Relaxed structures: amorphous Hf48Sr22Al20Ba10 oxide

A learned potential made each cell by melting and quenching, and DFT then relaxed it at 0 K.

A cell of the glass, with its volume free (Al8Ba4Hf19O63Sr9), relaxed in r2SCAN+rVV10:
103
Lattice="11.5926 0 0 0 11.5926 0 0 0 11.5926" pbc="T T T"
Sr 7.299 10.926 0.03
O 11.149 1.617 0.074
Al 2.372 11.357 0.125
O 8.617 3.001 0.187
O 6.691 8.401 0.191
O 2.476 1.54 0.463
O 10.568 10.226 0.61
Sr 4.238 8.871 0.652
O 4.996 3.182 0.832
Al 9.82 2.118 1.131
Al 4.314 4.853 1.074
Hf 0.684 8.573 1.142
Hf 6.969 3.956 1.256
O 2.416 7.522 1.286
O 1.998 10.162 1.275
O 8.896 0.628 1.502
O 2.632 4.783 1.557
O 8.401 5.224 2.036
O 6.272 0.186 2.199
O 5.649 5.266 2.165
O 0.168 6.831 2.226
Sr 7.121 7.278 2.415
Hf 10.118 10.663 2.524
Al 7.66 1.078 2.725
Sr 1.921 2.566 2.72
O 10.109 2.808 2.73
Hf 1.998 6.237 2.867
O 7.335 2.785 2.958
O 11.539 9.373 2.998
O 4.342 9.876 3.024
O 11.392 0.478 3.188
O 8.767 9.301 3.267
Al 4.931 11.527 3.339
O 3.543 0.967 3.424
O 3.815 6.996 3.464
Sr 1.892 10.762 3.696
Hf 8.841 4.312 3.866
O 8.655 0.282 4.002
O 2.11 4.573 4.13
Sr 10.528 7.614 4.26
O 10.583 5.145 4.354
O 6.453 8.524 4.44
Hf 10.307 1.621 4.531
Hf 4.429 8.491 4.527
Hf 7.542 10.156 4.741
Ba 4.919 4.997 4.782
O 7.613 5.402 4.94
O 5.929 11.369 4.858
O 0.388 2.656 5.106
O 1.227 6.793 5.054
O 8.936 2.86 5.306
O 2.785 9.261 5.36
Hf 0.601 4.806 5.488
O 10.792 0.432 6.082
Al 1.598 8.203 6.1
O 11.579 8.963 6.119
Ba 6.531 2.073 6.239
O 4.614 7.255 6.161
O 8.318 10.09 6.51
Hf 1.059 1.598 6.775
Al 11.4 10.545 6.843
O 3.01 1.714 6.903
O 4.813 3.797 6.999
O 1.406 11.211 6.983
O 10.904 5.388 7.105
O 1.464 3.868 7.161
Sr 8.262 5.348 7.477
O 2.196 7.914 7.733
Hf 4.084 7.193 8.038
O 7.953 1.159 8.051
Hf 3.3 3.343 8.132
Ba 3.489 10.792 8.252
Hf 8.682 10.944 8.33
O 10.568 10.35 8.363
O 0.225 1.958 8.563
Hf 11.453 4.18 8.64
O 6.095 6.479 8.557
O 3.556 5.435 8.73
Ba 11.023 7.806 8.711
O 7.006 3.676 8.776
O 9.62 3.619 9.189
O 7.384 9.867 9.346
O 4.744 8.56 9.368
O 3.014 1.422 9.495
O 8.563 7.113 9.484
Hf 8.122 2.335 9.715
Hf 5.579 4.908 9.723
O 4.534 3.219 9.777
Hf 6.824 8.026 9.834
O 1.629 3.769 9.851
O 11.379 5.59 9.948
O 9.262 0.308 10.19
Hf 1.256 1.916 10.362
O 0.987 11.374 10.537
O 6.456 1.41 10.675
Sr 1.999 6.023 10.829
O 0.509 8.07 10.903
Al 10.82 11.488 10.975
Hf 4.506 1.694 11.062
O 6.995 5.036 11.147
Sr 9.405 5.525 11.205
O 4.453 5.82 11.228
O 4.07 11.192 11.201

A cell of the glass, with its volume free (Al8Ba4Hf19O62Sr8), relaxed in r2SCAN+rVV10:
101
Lattice="11.3108 0 0 0 11.3108 0 0 0 11.3108" pbc="T T T"
Hf 6.111 1.262 0.037
Ba 0.345 9.355 0.045
O 11.282 3.855 0.181
O 2.389 5.113 0.188
Hf 8.904 6.814 0.272
O 10.918 6.808 0.302
O 8.46 4.925 0.391
O 8.699 10.147 0.46
Sr 5.928 4.651 0.732
O 11.082 0.526 0.783
Ba 1.912 1.884 0.915
O 8.381 1.902 0.912
O 2.766 10.392 0.874
Hf 0.727 5.588 1.271
Hf 9.653 3.439 1.364
O 5.77 2.454 1.654
O 6.513 0.094 1.757
O 1.737 7.073 2.125
O 8.797 7.192 2.213
O 10.394 5.102 2.442
Sr 7.211 9.188 2.392
O 10.973 2.413 2.489
Hf 7.421 1.717 2.761
O 8.312 3.62 2.937
O 6.725 5.81 2.89
O 11.168 9.792 2.856
Sr 2.227 9.398 2.952
Hf 10.954 0.432 3.132
Sr 4.434 0.482 3.069
Al 8.506 5.509 3.066
O 1.926 0.611 3.24
O 8.924 0.554 3.512
O 4.938 9.437 3.506
O 1.968 4.701 3.598
O 4.591 3.894 3.704
Al 2.305 6.422 3.652
O 3.935 6.86 4.119
Sr 10.276 7.921 4.098
O 6.321 1.392 4.442
Sr 11.071 3.724 4.449
Hf 5.515 5.534 4.394
O 9.116 5.674 4.716
O 1.356 7.507 4.656
Al 3.043 3.741 4.78
O 0.196 0.895 5.025
O 8.285 8.928 5.033
Al 2.063 0.689 5.122
O 3.513 1.934 5.077
Hf 4.465 8.678 5.236
O 2.924 10.249 5.299
Hf 5.472 2.772 5.624
O 6.844 4.32 5.576
O 5.977 7.072 5.743
Sr 7.791 11.249 5.713
O 1.687 3.577 5.968
O 4.225 4.439 6.014
O 5.822 9.64 6.332
Al 1.492 7.645 6.363
Hf 8.71 4.911 6.57
Hf 7.488 8.124 6.607
O 10.37 3.894 6.755
O 3.116 8.129 6.823
O 0.557 6.305 6.93
O 1.973 0.593 6.963
O 8.391 1.701 7.131
O 8.974 6.856 7.228
O 0.557 8.885 7.249
O 5.743 2.306 7.505
Hf 2.362 10.05 7.504
Ba 10.777 0.992 7.58
Hf 1.012 4.441 7.561
Sr 5.402 5.391 7.894
O 7.657 9.759 7.92
O 7.681 4.409 8.227
Al 5.763 9.659 8.16
O 4.204 10.48 8.283
O 5.984 7.829 8.373
Ba 3.431 2.059 8.546
O 2.772 5.063 8.494
Hf 10.869 7.203 8.557
Hf 7.531 2.467 8.709
O 0.833 2.92 8.931
O 10.767 5.252 9.059
O 1.268 7.398 9.539
O 1.949 10.469 9.466
O 9.869 10.673 9.5
O 9.509 2.467 9.811
Al 10.806 3.663 9.815
O 9.426 7.976 9.808
O 7.509 0.592 9.954
Hf 8.088 9.573 9.954
O 5.899 9.73 10.047
Hf 2.918 6.306 10.054
Al 5.595 7.75 10.149
O 6.153 2.931 10.235
O 4.989 6.025 10.204
O 3.847 8.187 10.487
Hf 3.672 10.23 10.466
O 4.245 0.877 10.786
Hf 9.45 0.612 10.987
O 7.128 7.768 11.12

A cell of the glass, with its volume free (Al8Ba4Hf19O63Sr9), relaxed in r2SCAN+rVV10:
103
Lattice="11.4421 0 0 0 11.4421 0 0 0 11.4421" pbc="T T T"
O 2.898 2.127 0.353
O 7.106 8.606 0.46
Sr 0.65 1.242 0.592
O 4.511 9.415 0.665
Sr 9.92 4.39 0.764
O 10.854 9.474 0.895
O 7.215 4.923 0.994
Ba 2.342 4.529 1.075
Hf 11.337 7.521 1.084
O 9.385 6.778 1.191
O 9.035 10.998 1.154
O 1.919 8.153 1.303
O 6.288 11.391 1.319
Al 3.767 7.818 1.382
Hf 7.986 1.219 1.53
O 9.807 2.191 1.665
Hf 6.34 9.521 2.125
Sr 4.471 1.539 2.205
Al 6.468 4.286 2.442
O 0.358 6.01 2.361
O 4.72 4.159 2.572
O 5.181 7.944 2.579
O 3.16 6.464 2.693
O 6.97 2.587 2.8
Hf 10.01 10.109 2.781
O 0.725 2.888 3.053
O 8.117 9.243 3.064
O 11.11 0.286 3.178
Al 10.658 1.999 3.157
O 11.161 8.424 3.154
Sr 8.602 6.987 3.448
O 8.165 0.369 3.539
Hf 1.593 7.562 3.455
Al 3.909 5.234 3.712
O 7 5.247 3.764
O 3.023 1.357 4.038
O 5.824 10.136 4.076
O 2.868 8.919 4.165
Al 1.986 2.683 4.347
O 9.699 2.539 4.522
O 2.668 4.304 4.505
Hf 4.77 8.387 4.569
Hf 7.669 2.043 4.772
Ba 11.123 4.819 4.857
O 4.624 6.317 4.94
O 9.718 9.78 4.978
O 6.759 7.788 5.138
Hf 7.748 10.223 5.072
O 1.217 6.799 5.223
O 5.793 1.73 5.554
Sr 10.799 0.453 5.659
Hf 6.566 5.676 5.667
O 8.794 6.239 5.703
O 1.045 2.53 5.851
Sr 3.622 0.191 6.035
O 7.463 3.736 6.026
O 8.179 0.52 6.071
Sr 0.256 8.612 6.436
O 4.558 9.229 6.42
O 5.08 4.7 6.836
Sr 2.829 5.724 6.751
Al 8.375 7.658 6.768
O 7.588 9.296 6.977
O 1.163 10.81 7.075
Hf 5.719 2.919 7.182
Al 0.567 2.668 7.524
O 7.029 6.704 7.515
O 9.841 7.576 7.705
Hf 5.726 8.367 7.726
O 10.755 1.454 7.791
O 11.415 4.319 7.764
Sr 8.92 4.85 7.838
O 4.243 1.858 7.956
O 4.258 7.062 8.296
O 0.881 7.093 8.373
O 7.123 3.253 8.641
Ba 8.373 1.042 8.68
Hf 0.59 0.11 8.839
O 1.609 2.044 8.778
O 2.64 4.934 9.23
Al 10.791 7.829 9.186
O 5.217 9.415 9.26
O 11.259 9.568 9.332
Hf 0.743 5.216 9.42
Hf 4.438 5.764 9.834
Hf 3.411 1.703 9.89
Ba 2.591 8.819 9.964
O 2.191 11.423 10.073
O 8.73 5.112 10.225
O 6.369 6.113 10.178
O 9.272 8.124 10.212
O 7.775 10.64 10.189
O 10.541 0.39 10.296
O 5.026 0.657 10.34
O 4.898 3.814 10.329
Hf 6.924 3.99 10.545
O 0.054 6.789 10.65
Hf 9.621 10.118 10.821
Hf 5.861 10.425 10.818
O 0.387 3.965 10.912
Hf 7.98 6.922 11.177
O 7.638 2.299 11.322
O 3.776 6.711 11.4

A cell of the glass, with its volume free (Al8Ba4Hf19O63Sr9), relaxed in r2SCAN+rVV10:
103
Lattice="11.4358 0 0 0 11.4358 0 0 0 11.4358" pbc="T T T"
Hf 10.464 6.053 0.039
O 8.799 1.854 0.317
O 1.156 10.253 0.278
Hf 7.08 5.924 0.517
Ba 0.192 1.703 0.862
O 8.772 4.734 0.907
O 3.728 8.717 0.854
O 5.756 4.546 1.101
O 5.927 0.098 1.273
Sr 10.274 9.381 1.263
Hf 2.776 10.574 1.468
Sr 1.882 7.25 1.705
Ba 6.98 2.399 2.047
O 11.078 5.659 2.007
O 2.196 0.841 2.302
O 7.3 6.643 2.368
O 2.483 5.088 2.515
Sr 6.063 9.135 2.499
O 10.495 11.424 2.474
O 1.735 9.454 2.924
Sr 4.869 5.474 3.135
O 9.854 7.755 3.097
O 8.22 9.922 3.137
O 11.388 2.852 3.185
Hf 9.095 5.899 3.222
O 4.128 10.472 3.216
Hf 0.876 4.581 3.492
Al 9.191 11.282 3.569
O 4.44 7.713 3.684
O 8.148 4.102 3.845
O 8.592 1.402 4.032
O 5.508 3.378 4.009
Sr 0.669 0.133 4.127
Ba 3.983 1.453 4.056
Hf 3.221 9.015 4.278
Hf 9.79 2.98 4.499
O 10.576 4.99 4.585
Hf 8.962 8.599 4.661
O 1.905 7.484 4.866
O 8.466 6.613 5.072
O 9.766 10.513 5.136
O 1.976 3.975 5.158
O 7.041 8.704 5.292
Hf 6.73 3.773 5.468
O 5.959 5.657 5.595
O 2.157 0.994 5.943
O 11.131 2.337 5.907
O 6.112 1.794 6.044
O 10.555 8.163 6.027
Al 0.86 8.143 6.06
O 8.662 3.248 6.247
Al 6.814 7.146 6.23
O 3.627 9.818 6.163
O 0.973 9.948 6.23
Sr 7.39 11.045 6.285
Ba 3.504 6.137 6.591
Hf 1.612 2.855 6.732
Al 2.346 10.911 6.773
Sr 10.072 5.948 6.98
Hf 10.417 10.006 7.244
O 5.54 8.023 7.387
O 9.865 0.418 7.467
O 1.244 7.283 7.524
O 8.662 9.327 7.564
Hf 9.851 2.393 7.66
O 6.209 3.814 7.709
O 7.668 6.397 7.705
Hf 5.392 1.896 7.907
O 3.438 2.136 7.871
O 2.251 4.441 7.919
O 5.623 11.276 8.003
Hf 4.492 9.538 8.125
O 0.191 3.093 8.261
O 2.894 10.917 8.412
Al 7.443 4.845 8.461
O 9.113 4.214 8.617
O 0.149 9.416 8.964
O 8.734 1.839 9.3
O 3.243 8.219 9.346
O 11.238 6.067 9.435
Sr 7.548 8.434 9.424
Hf 1.22 7.597 9.514
Hf 1.16 4.398 9.607
O 0.925 0.777 9.702
Hf 2.813 1.204 9.699
O 5.229 1.835 9.973
O 5.311 9.521 10.056
O 7.154 4.624 10.194
Al 0.333 10.659 10.223
O 7.512 10.888 10.348
O 2.25 5.941 10.413
Al 8.815 0.545 10.519
O 2.353 3.017 10.514
Hf 8.903 3.508 10.609
Sr 4.434 4.434 10.59
Al 4.361 8.194 10.767
O 10.179 10.998 10.816
Hf 5.653 11.427 10.831
O 10.863 4.009 10.884
O 5.608 6.958 10.94
O 3.554 0.064 11.146
O 8.777 7.107 11.187
O 0.226 7.665 11.411

A cell of the glass, with its volume free (Al8Ba4Hf19O62Sr8), relaxed in r2SCAN+rVV10:
101
Lattice="11.3443 0 0 0 11.3443 0 0 0 11.3443" pbc="T T T"
O 9.33 4.416 0.037
O 3.532 7.484 0.078
O 6.418 1.36 0.194
O 3.273 2.952 0.223
Hf 7.711 3.112 0.287
Hf 4.907 5.97 0.413
O 9.513 8.614 0.445
O 6.529 6.921 0.635
O 0.947 7.737 0.661
O 9.287 1.888 0.781
O 2.841 9.926 1.004
O 2.172 5.438 1.121
Al 2.14 3.696 1.286
Al 2.526 8.273 1.292
O 0.456 3.204 1.396
Sr 5.24 10.312 1.418
Sr 11.07 5.641 1.838
Ba 1.529 0.487 1.942
Sr 5.074 2.712 2.105
O 10.514 10.724 2.106
O 7.392 3.529 2.163
O 4.83 5.332 2.297
Hf 9.494 9.102 2.487
O 7.594 9.932 2.479
O 4.102 0.64 2.703
O 3.004 7.723 2.847
O 2.813 3.422 2.876
O 9.848 7.207 3.019
Sr 7.318 5.766 3.142
Sr 9.486 1.399 3.171
Hf 3.268 5.728 3.528
O 1.278 5.327 3.858
O 0.366 1.879 4.171
O 5.177 10.035 4.423
O 5.481 2.176 4.534
Hf 7.195 9.593 4.478
O 9.325 9.657 4.481
Hf 1.704 3.389 4.596
O 7.148 7.7 4.593
Hf 3.497 8.699 4.649
Hf 4.154 0.58 4.684
O 2.524 10.654 4.664
O 4.161 6.877 4.889
O 1.532 8.273 5.143
O 3.531 4.389 5.238
Sr 10.97 6.619 5.265
O 6.269 5.179 5.416
O 8.958 5.18 5.432
O 2.703 1.898 5.647
Al 11.239 1.528 5.888
Hf 5.334 3.595 5.877
O 11.26 11.071 5.932
O 9.504 1.949 5.96
O 0.304 3.767 5.978
O 7.647 10.424 6.246
Al 9.121 3.712 6.323
Hf 1.546 9.867 6.341
Hf 7.459 6.675 6.435
Hf 9.601 9.809 6.513
O 3.461 9.093 6.693
O 4.533 0.607 6.76
O 9.064 7.885 6.798
O 7.442 3.062 6.873
Ba 3.816 6.442 7.385
O 6.075 7.681 7.363
O 0.058 8.873 7.377
O 0.639 5.935 7.529
Hf 2.946 1.44 7.643
O 0.641 1.775 7.551
Sr 5.723 10.004 7.661
O 9.864 3.634 7.964
O 5.189 3.899 7.98
Hf 0.511 3.976 7.989
Hf 8.564 1.604 8.108
O 7.581 5.553 8.133
O 1.987 11.048 8.145
O 9.652 11.105 8.111
Al 6.927 3.997 8.325
Al 0.452 7.474 8.335
O 2.563 3.357 8.354
O 7.09 0.484 8.847
Hf 0.139 0.337 9.087
O 2.054 7.625 9.089
O 4.308 1.487 9.321
O 7.618 2.943 9.501
O 9.9 1.603 9.641
Hf 4.08 3.474 9.831
O 10.966 7.216 9.86
Al 5.766 0.697 10.009
O 3.561 5.427 9.992
Sr 3.022 9.689 9.952
O 0.629 4.509 10.113
Ba 8.403 6.617 10.219
O 0.165 10.06 10.272
O 5.312 10.376 10.296
O 0.876 1.485 10.518
Hf 1.8 6.234 10.571
Hf 10.781 2.916 11.036
O 5.757 4.227 10.956
Al 11.07 8.56 11.011
Ba 8.64 10.976 11.061

A cell of the glass, with its volume free (Al8Ba4Hf19O63Sr9), relaxed in r2SCAN+rVV10:
103
Lattice="11.3938 0 0 0 11.3938 0 0 0 11.3938" pbc="T T T"
O 6.567 9.116 0.114
O 6.958 4.82 0.309
O 9.813 10.121 0.278
O 4.928 6.756 0.482
Al 11.071 11.388 0.46
O 1.674 2.621 0.615
O 4.047 3.967 0.556
O 3.862 9.7 0.646
Hf 7.804 10.647 0.624
Al 8.51 4.206 0.919
O 0.097 7.616 0.855
O 6.114 0.329 1.037
Al 11.158 5.871 1.054
O 9.389 5.72 1.19
O 10.723 3.036 1.451
Sr 7.105 7.144 1.626
Al 1.009 3.312 2.028
O 1.039 5.075 2
Sr 1.733 9.375 1.971
O 0.224 0.08 2.095
O 8.756 0.722 2.109
Hf 5.179 10.152 2.142
Sr 5.696 2.732 2.151
O 8.118 3.408 2.425
Sr 3.423 6.017 2.41
Al 9.481 2.287 2.471
O 7.763 9.678 2.457
O 5.399 8.376 3.097
O 3.514 10.549 3.104
O 1.349 2.412 3.469
O 5.297 5.01 3.557
O 2.41 7.837 3.8
O 5.999 11.257 3.841
O 7.95 6.99 3.862
Hf 8.044 11.141 3.861
Hf 0.428 0.616 4.014
O 10.22 2.441 4.049
O 4.863 2.383 4.298
Ba 10.18 8.12 4.251
O 2.532 4.483 4.615
O 11.049 5.463 4.646
O 1.238 10.302 4.592
Sr 8.249 4.769 4.672
O 9.98 11.325 4.678
Hf 6.64 8.194 4.779
Hf 3.203 9.42 4.777
Hf 0.558 3.756 4.915
Hf 4.507 4.201 5.131
O 7.904 9.632 5.203
O 7.672 1.286 5.326
Hf 5.424 0.876 5.554
Sr 1.815 6.553 5.773
O 4.936 8.804 5.81
O 0.375 1.576 5.903
O 3.731 11.226 5.877
Hf 9.6 1.576 6
O 6.293 4.61 6.279
O 9.717 3.571 6.356
O 7.089 7.271 6.528
O 3.959 5.743 6.633
O 10.18 8.669 6.685
O 2.549 8.829 6.663
O 4.741 2.494 6.792
O 1.031 4.225 6.841
Sr 0.588 10.289 7.067
O 5.866 11.226 7.335
Al 10.818 4.309 7.503
Hf 5.522 6.57 7.546
Hf 4.238 9.939 7.564
O 9.663 0.581 7.747
Ba 2.381 2.067 7.67
Sr 7.861 9.689 7.709
Hf 6.042 3.495 7.934
O 10.617 6.003 7.88
Al 10.418 7.72 8.073
O 5.526 8.417 8.425
O 2.513 10.956 8.405
O 7.541 2.424 8.504
O 10.585 3.23 8.862
O 6.478 5.273 8.866
O 0.412 8.39 8.935
Ba 1.919 6.19 9.202
Hf 9.162 1.648 9.433
O 4.4 6.423 9.43
O 4.769 3.32 9.549
O 9.348 8.086 9.497
O 4.68 10.299 9.617
O 1.889 3.501 9.728
Ba 8.817 5.519 9.688
Sr 5.738 0.933 9.917
O 2.837 8.501 10.092
O 8.035 0.195 10.205
Hf 2.816 10.621 10.355
Hf 4.772 8.323 10.459
O 10.848 1.196 10.618
O 3.396 1.139 10.669
Hf 0.087 3.218 10.749
Hf 5.239 5.073 10.724
Hf 10.921 8.72 10.705
O 11.348 5.23 10.811
Al 3.075 2.854 10.912
O 9.041 3.201 10.935
O 0.884 10.277 11.114
